Relaxed crystal structures

CaMg(AsO4)F (C2/c), relaxed in r2SCANh:
{"group": "C2/c", "cell": {"a": 6.683, "b": 8.924, "c": 7.05, "beta": 113.44}, "sites": [["Ca", "4e", 0, 0.3321, 0.25], ["Mg", "4a", 0, 0, 0], ["As", "4e", 0, 0.6788, 0.25], ["O", "8f", 0.113, 0.2152, 0.6207], ["O", "8f", 0.179, 0.4376, 0.9226], ["F", "4e", 0, 0.0815, 0.25]]}

Ca8Mg8(NO4)(AsO4)7F8 (C2), relaxed in r2SCANh:
{"group": "C2", "cell": {"a": 17.694, "b": 8.866, "c": 12.942, "beta": 131.64}, "sites": [["Ca", "2a", 0, 0, 0], ["Ca", "2b", 0, 0.5159, 0.5], ["Ca", "4c", 0.1108, 0.8291, 0.3846], ["Ca", "4c", 0.1247, 0.3396, 0.873], ["Ca", "4c", 0.2439, 0.9996, 0.7508], ["Mg", "4c", 0.0583, 0.169, 0.4368], ["Mg", "4c", 0.0614, 0.6693, 0.936], ["Mg", "4c", 0.186, 0.1622, 0.3139], ["Mg", "4c", 0.1895, 0.6718, 0.8118], ["As", "2a", 0, 0.3477, 0], ["As", "4c", 0.1256, 0.9917, 0.8752], ["As", "4c", 0.128, 0.4853, 0.3765], ["As", "4c", 0.2487, 0.3471, 0.7497], ["N", "2b", 0, 0.8528, 0.5], ["O", "4c", 0.0358, 0.7606, 0.6113], ["O", "4c", 0.036, 0.8847, 0.8494], ["O", "4c", 0.0367, 0.3791, 0.3478], ["O", "4c", 0.0457, 0.2307, 0.1327], ["O", "4c", 0.0755, 0.9409, 0.5273], ["O", "4c", 0.0812, 0.1093, 0.7438], ["O", "4c", 0.0813, 0.6074, 0.2469], ["O", "4c", 0.0894, 0.4546, 0.0235], ["O", "4c", 0.1596, 0.4581, 0.7245], ["O", "4c", 0.1611, 0.9517, 0.2247], ["O", "4c", 0.1709, 0.5972, 0.5112], ["O", "4c", 0.1722, 0.1077, 0.0083], ["O", "4c", 0.199, 0.2243, 0.6195], ["O", "4c", 0.2053, 0.7343, 0.1144], ["O", "4c", 0.2152, 0.8852, 0.8991], ["O", "4c", 0.2181, 0.3797, 0.4018], ["F", "2a", 0, 0.7495, 0], ["F", "2b", 0, 0.2628, 0.5], ["F", "4c", 0.117, 0.5949, 0.8604], ["F", "4c", 0.1245, 0.0798, 0.381], ["F", "4c", 0.2489, 0.2489, 0.2514]]}

Ca8Mg8(NO4)(AsO4)7F8 (C2), relaxed in r2SCAN:
{"group": "C2", "cell": {"a": 17.733, "b": 8.886, "c": 12.97, "beta": 131.63}, "sites": [["Ca", "2a", 0, 0, 0], ["Ca", "2b", 0, 0.5158, 0.5], ["Ca", "4c", 0.1107, 0.829, 0.3846], ["Ca", "4c", 0.1247, 0.3394, 0.873], ["Ca", "4c", 0.2439, 0.9996, 0.7509], ["Mg", "4c", 0.0583, 0.169, 0.4368], ["Mg", "4c", 0.0614, 0.6692, 0.936], ["Mg", "4c", 0.186, 0.1621, 0.3139], ["Mg", "4c", 0.1894, 0.6718, 0.8116], ["As", "2a", 0, 0.3474, 0], ["As", "4c", 0.1256, 0.9918, 0.8752], ["As", "4c", 0.128, 0.4854, 0.3765], ["As", "4c", 0.2487, 0.3468, 0.7497], ["N", "2b", 0, 0.8525, 0.5], ["O", "4c", 0.0365, 0.3791, 0.3477], ["O", "4c", 0.0358, 0.7599, 0.6118], ["O", "4c", 0.0358, 0.8847, 0.8494], ["O", "4c", 0.0456, 0.2301, 0.1329], ["O", "4c", 0.0757, 0.9408, 0.5274], ["O", "4c", 0.0813, 0.1096, 0.7436], ["O", "4c", 0.0814, 0.608, 0.2468], ["O", "4c", 0.0896, 0.4546, 0.0235], ["O", "4c", 0.1594, 0.458, 0.7245], ["O", "4c", 0.1608, 0.9516, 0.2246], ["O", "4c", 0.1708, 0.5976, 0.5114], ["O", "4c", 0.1721, 0.1081, 0.0084], ["O", "4c", 0.1991, 0.2237, 0.6194], ["O", "4c", 0.2054, 0.7338, 0.1142], ["O", "4c", 0.2154, 0.8851, 0.8992], ["O", "4c", 0.2182, 0.3796, 0.4018], ["F", "2a", 0, 0.7497, 0], ["F", "2b", 0, 0.2628, 0.5], ["F", "4c", 0.117, 0.5945, 0.8604], ["F", "4c", 0.1245, 0.0795, 0.3811], ["F", "4c", 0.2489, 0.2491, 0.2514]]}

Ca8Mg8(AsO4)7(SeO4)F8 (C2), relaxed in r2SCANh:
{"group": "C2", "cell": {"a": 18.053, "b": 8.888, "c": 13.016, "beta": 131.95}, "sites": [["Ca", "2a", 0, 0, 0], ["Ca", "2b", 0, 0.4974, 0.5], ["Ca", "4c", 0.1252, 0.3361, 0.8739], ["Ca", "4c", 0.1292, 0.8365, 0.3753], ["Ca", "4c", 0.2449, 0.4991, 0.2503], ["Mg", "4c", 0.0623, 0.6681, 0.9367], ["Mg", "4c", 0.0653, 0.1647, 0.4387], ["Mg", "4c", 0.188, 0.1683, 0.3117], ["Mg", "4c", 0.1892, 0.669, 0.8144], ["As", "2a", 0, 0.3474, 0], ["As", "4c", 0.1237, 0.4879, 0.3753], ["As", "4c", 0.1242, 0.9878, 0.8732], ["As", "4c", 0.2499, 0.8474, 0.249], ["Se", "2b", 0, 0.8606, 0.5], ["O", "4c", 0.0355, 0.3833, 0.3523], ["O", "4c", 0.0364, 0.8826, 0.8507], ["O", "4c", 0.0471, 0.2305, 0.1328], ["O", "4c", 0.0484, 0.7348, 0.6286], ["O", "4c", 0.0761, 0.1031, 0.7388], ["O", "4c", 0.0781, 0.6041, 0.2422], ["O", "4c", 0.0877, 0.4533, 0.0229], ["O", "4c", 0.1039, 0.9396, 0.5229], ["O", "4c", 0.1615, 0.9535, 0.2237], ["O", "4c", 0.1616, 0.4528, 0.7265], ["O", "4c", 0.1717, 0.1063, 0.0053], ["O", "4c", 0.1716, 0.6048, 0.5083], ["O", "4c", 0.2034, 0.729, 0.1172], ["O", "4c", 0.2042, 0.2322, 0.6173], ["O", "4c", 0.2108, 0.3812, 0.3982], ["O", "4c", 0.2133, 0.8826, 0.8994], ["F", "2a", 0, 0.7483, 0], ["F", "2b", 0, 0.2408, 0.5], ["F", "4c", 0.1228, 0.5882, 0.8709], ["F", "4c", 0.1252, 0.0888, 0.3718], ["F", "4c", 0.2466, 0.2485, 0.2448]]}

Ca8Mg8(AsO4)7(PO4)F8 (C2), relaxed in r2SCANh:
{"group": "C2", "cell": {"a": 17.788, "b": 8.898, "c": 12.965, "beta": 131.74}, "sites": [["Ca", "2a", 0, 0, 0], ["Ca", "2b", 0, 0.5048, 0.5], ["Ca", "4c", 0.1224, 0.8339, 0.3762], ["Ca", "4c", 0.1248, 0.3363, 0.8752], ["Ca", "4c", 0.2457, 0.9988, 0.7487], ["Mg", "4c", 0.0606, 0.1656, 0.4371], ["Mg", "4c", 0.0627, 0.6678, 0.9379], ["Mg", "4c", 0.1862, 0.6693, 0.8095], ["Mg", "4c", 0.187, 0.1664, 0.3131], ["As", "2a", 0, 0.3471, 0], ["As", "4c", 0.1255, 0.4876, 0.375], ["As", "4c", 0.1257, 0.9896, 0.8759], ["As", "4c", 0.2492, 0.3461, 0.7492], ["P", "2b", 0, 0.8464, 0.5], ["O", "4c", 0.0362, 0.3816, 0.3502], ["O", "4c", 0.0362, 0.883, 0.8501], ["O", "4c", 0.0454, 0.2303, 0.1325], ["O", "4c", 0.0471, 0.7422, 0.6249], ["O", "4c", 0.0789, 0.6053, 0.2428], ["O", "4c", 0.0804, 0.1071, 0.744], ["O", "4c", 0.0806, 0.9458, 0.5209], ["O", "4c", 0.0896, 0.4532, 0.0251], ["O", "4c", 0.1603, 0.4543, 0.7242], ["O", "4c", 0.1614, 0.9508, 0.2273], ["O", "4c", 0.1707, 0.6039, 0.5078], ["O", "4c", 0.1722, 0.1049, 0.0093], ["O", "4c", 0.2019, 0.2268, 0.6177], ["O", "4c", 0.2044, 0.7316, 0.1166], ["O", "4c", 0.2144, 0.8832, 0.8991], ["O", "4c", 0.2152, 0.382, 0.4003], ["F", "2a", 0, 0.7496, 0], ["F", "2b", 0, 0.2525, 0.5], ["F", "4c", 0.1226, 0.5883, 0.8705], ["F", "4c", 0.1246, 0.0845, 0.3766], ["F", "4c", 0.2485, 0.2488, 0.2492]]}

Ca8Mg8SiO4(AsO4)7F8 (C2), relaxed in r2SCANh:
{"group": "C2", "cell": {"a": 17.87, "b": 8.944, "c": 12.939, "beta": 131.81}, "sites": [["Ca", "2a", 0, 0, 0], ["Ca", "2b", 0, 0.5073, 0.5], ["Ca", "4c", 0.1244, 0.8425, 0.3762], ["Ca", "4c", 0.1251, 0.3434, 0.8798], ["Ca", "4c", 0.2469, 0.5066, 0.2451], ["Mg", "4c", 0.0625, 0.1749, 0.4374], ["Mg", "4c", 0.063, 0.6718, 0.9386], ["Mg", "4c", 0.1866, 0.6745, 0.8116], ["Mg", "4c", 0.1883, 0.1709, 0.3108], ["Si", "2a", 0, 0.3684, 0], ["As", "2b", 0, 0.8547, 0.5], ["As", "4c", 0.1247, 0.4957, 0.3741], ["As", "4c", 0.1249, 0.9959, 0.8754], ["As", "4c", 0.2493, 0.3535, 0.7495], ["O", "4c", 0.0356, 0.3888, 0.3477], ["O", "4c", 0.0362, 0.89, 0.8515], ["O", "4c", 0.0431, 0.2392, 0.1191], ["O", "4c", 0.0452, 0.738, 0.6325], ["O", "4c", 0.0779, 0.1135, 0.743], ["O", "4c", 0.0792, 0.6153, 0.2437], ["O", "4c", 0.0862, 0.4624, 0.0221], ["O", "4c", 0.0892, 0.96, 0.5249], ["O", "4c", 0.1606, 0.4604, 0.7241], ["O", "4c", 0.1612, 0.9587, 0.2253], ["O", "4c", 0.1723, 0.1111, 0.0094], ["O", "4c", 0.1722, 0.6091, 0.5092], ["O", "4c", 0.2035, 0.2371, 0.6167], ["O", "4c", 0.2042, 0.7385, 0.1168], ["O", "4c", 0.2113, 0.388, 0.3941], ["O", "4c", 0.213, 0.8903, 0.8977], ["F", "2a", 0, 0.7545, 0], ["F", "2b", 0, 0.2572, 0.5], ["F", "4c", 0.1234, 0.0942, 0.3713], ["F", "4c", 0.1246, 0.5932, 0.874], ["F", "4c", 0.2489, 0.7561, 0.7491]]}

Ca8Mg8GeO4(AsO4)7F8 (C2), relaxed in r2SCANh:
{"group": "C2", "cell": {"a": 17.947, "b": 8.962, "c": 12.947, "beta": 131.84}, "sites": [["Ca", "2a", 0, 0, 0], ["Ca", "2b", 0, 0.5107, 0.5], ["Ca", "4c", 0.1248, 0.8457, 0.3759], ["Ca", "4c", 0.1274, 0.3484, 0.8795], ["Ca", "4c", 0.2492, 0.0109, 0.7536], ["Mg", "4c", 0.0621, 0.1783, 0.4368], ["Mg", "4c", 0.0648, 0.6778, 0.9387], ["Mg", "4c", 0.1871, 0.679, 0.811], ["Mg", "4c", 0.1888, 0.1733, 0.312], ["Ge", "2a", 0, 0.3751, 0], ["As", "2b", 0, 0.8578, 0.5], ["As", "4c", 0.1242, 0.4985, 0.3732], ["As", "4c", 0.1245, 0.0002, 0.8754], ["As", "4c", 0.2485, 0.3573, 0.7487], ["O", "4c", 0.0357, 0.3921, 0.3479], ["O", "4c", 0.0363, 0.8943, 0.8518], ["O", "4c", 0.042, 0.2315, 0.1227], ["O", "4c", 0.0461, 0.7413, 0.6327], ["O", "4c", 0.0779, 0.117, 0.7427], ["O", "4c", 0.0776, 0.6166, 0.2416], ["O", "4c", 0.0884, 0.963, 0.5237], ["O", "4c", 0.0937, 0.47, 0.0243], ["O", "4c", 0.1604, 0.4653, 0.7226], ["O", "4c", 0.1621, 0.9603, 0.2271], ["O", "4c", 0.1718, 0.6132, 0.5077], ["O", "4c", 0.173, 0.1153, 0.0096], ["O", "4c", 0.2026, 0.2391, 0.6171], ["O", "4c", 0.2057, 0.745, 0.1164], ["O", "4c", 0.2108, 0.3909, 0.3943], ["O", "4c", 0.2117, 0.8942, 0.8967], ["F", "2a", 0, 0.7543, 0], ["F", "2b", 0, 0.2605, 0.5], ["F", "4c", 0.1243, 0.0968, 0.373], ["F", "4c", 0.1247, 0.5982, 0.8721], ["F", "4c", 0.2498, 0.7601, 0.7494]]}

Ca8Mg8SbO4(AsO4)7F8 (C2), relaxed in r2SCANh:
{"group": "C2", "cell": {"a": 17.961, "b": 8.956, "c": 13.028, "beta": 131.84}, "sites": [["Ca", "2a", 0, 0, 0], ["Ca", "2b", 0, 0.5058, 0.5], ["Ca", "4c", 0.1257, 0.8403, 0.3749], ["Ca", "4c", 0.1295, 0.3446, 0.8736], ["Ca", "4c", 0.2433, 0.0078, 0.7504], ["Mg", "4c", 0.0623, 0.1733, 0.4372], ["Mg", "4c", 0.0657, 0.6764, 0.9381], ["Mg", "4c", 0.1881, 0.1715, 0.3156], ["Mg", "4c", 0.1884, 0.6759, 0.8113], ["Sb", "2a", 0, 0.3559, 0], ["As", "2b", 0, 0.852, 0.5], ["As", "4c", 0.124, 0.4929, 0.374], ["As", "4c", 0.1239, 0.9964, 0.875], ["As", "4c", 0.2489, 0.3536, 0.7489], ["O", "4c", 0.0358, 0.3884, 0.3517], ["O", "4c", 0.0358, 0.8902, 0.8512], ["O", "4c", 0.0466, 0.221, 0.1405], ["O", "4c", 0.0479, 0.7363, 0.6328], ["O", "4c", 0.0759, 0.6058, 0.2389], ["O", "4c", 0.0786, 0.111, 0.7419], ["O", "4c", 0.0879, 0.9577, 0.5232], ["O", "4c", 0.0994, 0.4674, 0.0268], ["O", "4c", 0.1609, 0.462, 0.7231], ["O", "4c", 0.1623, 0.9556, 0.2282], ["O", "4c", 0.1703, 0.6118, 0.5049], ["O", "4c", 0.1716, 0.1132, 0.0073], ["O", "4c", 0.2025, 0.2335, 0.6193], ["O", "4c", 0.2065, 0.743, 0.1161], ["O", "4c", 0.2117, 0.89, 0.898], ["O", "4c", 0.2127, 0.3862, 0.4005], ["F", "2a", 0, 0.7496, 0], ["F", "2b", 0, 0.2545, 0.5], ["F", "4c", 0.1255, 0.5952, 0.8719], ["F", "4c", 0.1284, 0.0888, 0.3817], ["F", "4c", 0.2476, 0.2568, 0.2488]]}

Ca8Mg8ZrO4(AsO4)7F8 (C2), relaxed in r2SCANh:
{"group": "C2", "cell": {"a": 18.208, "b": 8.984, "c": 12.985, "beta": 132.17}, "sites": [["Ca", "2a", 0, 0, 0], ["Ca", "2b", 0, 0.5118, 0.5], ["Ca", "4c", 0.1263, 0.8471, 0.3746], ["Ca", "4c", 0.1319, 0.3542, 0.8806], ["Ca", "4c", 0.2376, 0.0156, 0.7553], ["Mg", "4c", 0.0616, 0.1783, 0.4363], ["Mg", "4c", 0.072, 0.683, 0.9426], ["Mg", "4c", 0.188, 0.6821, 0.8084], ["Mg", "4c", 0.1903, 0.1731, 0.3161], ["Zr", "2a", 0, 0.3948, 0], ["As", "2b", 0, 0.8593, 0.5], ["As", "4c", 0.1221, 0.4917, 0.3686], ["As", "4c", 0.1229, 0.0014, 0.8764], ["As", "4c", 0.2466, 0.3611, 0.7467], ["O", "4c", 0.0354, 0.3908, 0.3499], ["O", "4c", 0.0351, 0.8957, 0.8518], ["O", "4c", 0.0444, 0.2236, 0.1277], ["O", "4c", 0.0481, 0.7433, 0.6332], ["O", "4c", 0.0706, 0.5895, 0.2229], ["O", "4c", 0.0786, 0.1169, 0.7436], ["O", "4c", 0.0863, 0.9641, 0.5214], ["O", "4c", 0.1112, 0.4811, 0.0319], ["O", "4c", 0.1596, 0.4727, 0.7161], ["O", "4c", 0.1646, 0.9588, 0.2318], ["O", "4c", 0.1688, 0.6182, 0.4952], ["O", "4c", 0.173, 0.1166, 0.011], ["O", "4c", 0.2012, 0.2359, 0.6203], ["O", "4c", 0.2079, 0.8941, 0.8963], ["O", "4c", 0.2096, 0.7589, 0.114], ["O", "4c", 0.2111, 0.3828, 0.4021], ["F", "2a", 0, 0.7489, 0], ["F", "2b", 0, 0.2598, 0.5], ["F", "4c", 0.1235, 0.6037, 0.8647], ["F", "4c", 0.1259, 0.0954, 0.377], ["F", "4c", 0.2485, 0.7636, 0.745]]}
